Relaxed surfaces of BiOBr (P4/nmm)

Miller indices refer to the conventional cell with roughly a = 3.9 Å, c = 7.8 Å. A slab's termination, or an adsorbate's site, needn't be the most stable one. Unless it was free, the lattice is the bulk crystal's, which may come from another functional.

A (001) slab (4 Bi, 4 Br and 4 O atoms), relaxed in LDA:
12
Lattice="3.8827 0 0 0 3.8827 0 0 0 27.8385" pbc="T T F"
Br 2.912 2.912 7.212
Bi 0.971 0.971 8.739
O 2.912 0.971 9.981
O 0.971 2.912 9.981
Bi 2.912 2.912 11.223
Br 0.971 0.971 12.726
Br 2.912 2.912 15.113
Bi 0.971 0.971 16.616
O 2.912 0.971 17.858
O 0.971 2.912 17.858
Bi 2.912 2.912 19.099
Br 0.971 0.971 20.627
